Relaxed crystal structures

La2Cu(SeO3)4 (P21/c), relaxed in r2SCAN+U:
{"group": "P2_1/c", "cell": {"a": 10.631, "b": 7.149, "c": 8.437, "beta": 110.7}, "sites": [["La", "4e", 0.4158, 0.1682, 0.2631], ["Cu", "2a", 0, 0, 0], ["Se", "4e", 0.1279, 0.1713, 0.371], ["Se", "4e", 0.311, 0.6803, 0.3678], ["O", "4e", 0.0562, 0.1129, 0.8298], ["O", "4e", 0.1439, 0.1283, 0.1771], ["O", "4e", 0.2937, 0.2171, 0.4698], ["O", "4e", 0.3465, 0.6156, 0.5707], ["O", "4e", 0.3811, 0.5134, 0.2803], ["O", "4e", 0.4382, 0.6555, 0.9068]]}

Sr2CuTaO6 (I4/m), relaxed in r2SCAN+U:
{"group": "I4/m", "cell": {"a": 5.548, "c": 7.927}, "sites": [["Sr", "4d", 0, 0.5, 0.25], ["Cu", "2a", 0, 0, 0], ["Ta", "2b", 0, 0, 0.5], ["O", "4e", 0, 0, 0.2508], ["O", "8h", 0.2179, 0.2836, 0]]}

Sr2CuSbO6 (I4/m), relaxed in r2SCAN+U:
{"group": "I4/m", "cell": {"a": 5.536, "c": 7.981}, "sites": [["Sr", "4d", 0, 0.5, 0.25], ["Cu", "2a", 0, 0, 0], ["Sb", "2b", 0, 0, 0.5], ["O", "4e", 0, 0, 0.2515], ["O", "8h", 0.2105, 0.2915, 0]]}

Ba2CuTaO6 (Fm-3m), relaxed in r2SCAN+U:
{"group": "Fm-3m", "cell": {"a": 8.067}, "sites": [["Ba", "8c", 0.25, 0.25, 0.25], ["Cu", "4a", 0, 0, 0], ["Ta", "4b", 0.5, 0.5, 0.5], ["O", "24e", 0.2532, 0, 0]]}

Sr2CuTaO6 (R-3), relaxed in r2SCAN+U:
{"group": "R-3", "cell": {"a": 5.582, "c": 13.57}, "sites": [["Sr", "6c", 0, 0, 0.2495], ["Cu", "3a", 0, 0, 0], ["Ta", "3b", 0, 0, 0.5], ["O", "18f", 0.537, -0.0012, 0.2498]]}

Sr2CuTaO6 (Fm-3m), relaxed in r2SCAN+U:
{"group": "Fm-3m", "cell": {"a": 7.875}, "sites": [["Sr", "8c", 0.25, 0.25, 0.25], ["Cu", "4a", 0, 0, 0], ["Ta", "4b", 0.5, 0.5, 0.5], ["O", "24e", 0.2501, 0, 0]]}

CuCd3(O2)4 (P-1), relaxed in r2SCAN+U:
{"group": "P-1", "cell": {"a": 5.26, "b": 5.049, "c": 5.27, "alpha": 90.69, "beta": 90.77, "gamma": 90.22}, "sites": [["Cu", "1a", 0, 0, 0], ["Cd", "1e", 0.5, 0.5, 0], ["Cd", "1f", 0.5, 0, 0.5], ["Cd", "1g", 0, 0.5, 0.5], ["O", "2i", 0.4005, 0.0693, 0.9242], ["O", "2i", 0.9298, 0.395, 0.067], ["O", "2i", 0.0707, 0.9247, 0.402], ["O", "2i", 0.416, 0.4219, 0.4142]]}

Cu3Mg2OsO6 (C2/m), relaxed in r2SCAN+U:
{"group": "C2/m", "cell": {"a": 5.284, "b": 9.161, "c": 6.015, "beta": 107.22}, "sites": [["Os", "2a", 0, 0, 0], ["Mg", "4g", 0, 0.3333, 0], ["Cu", "2d", 0, 0.5, 0.5], ["Cu", "4h", 0, 0.1567, 0.5], ["O", "4i", 0.3789, 0, 0.1788], ["O", "8j", 0.901, 0.1593, 0.1787]]}

Ca3CuOsO6 (R-3c), relaxed in r2SCAN+U:
{"group": "R-3c", "cell": {"a": 9.247, "c": 10.988}, "sites": [["Ca", "18e", 0.3518, 0, 0.25], ["Cu", "6a", 0, 0, 0.25], ["Os", "6b", 0, 0, 0], ["O", "36f", 0.1877, 0.0298, 0.1024]]}

LiCuMg6O8 (Fm-3m), relaxed in r2SCAN+U:
{"group": "Fm-3m", "cell": {"a": 8.357}, "sites": [["Cu", "4a", 0, 0, 0], ["Li", "4b", 0.5, 0.5, 0.5], ["Mg", "24d", 0, 0.25, 0.25], ["O", "8c", 0.25, 0.25, 0.25], ["O", "24e", 0.2428, 0, 0]]}

La2CuAlO6 (R-3), relaxed in r2SCAN+U:
{"group": "R-3", "cell": {"a": 5.455, "c": 13.164}, "sites": [["La", "6c", 0, 0, 0.2498], ["Cu", "3a", 0, 0, 0], ["Al", "3b", 0, 0, 0.5], ["O", "18f", 0.5472, -0.0072, 0.2483]]}

Sr2CuTaO6 (R-3), relaxed in PBE0:
{"group": "R-3", "cell": {"a": 5.561, "c": 13.554}, "sites": [["Sr", "6c", 0, 0, 0.2496], ["Cu", "3a", 0, 0, 0], ["Ta", "3b", 0, 0, 0.5], ["O", "18f", 0.5325, -0.0004, 0.25]]}
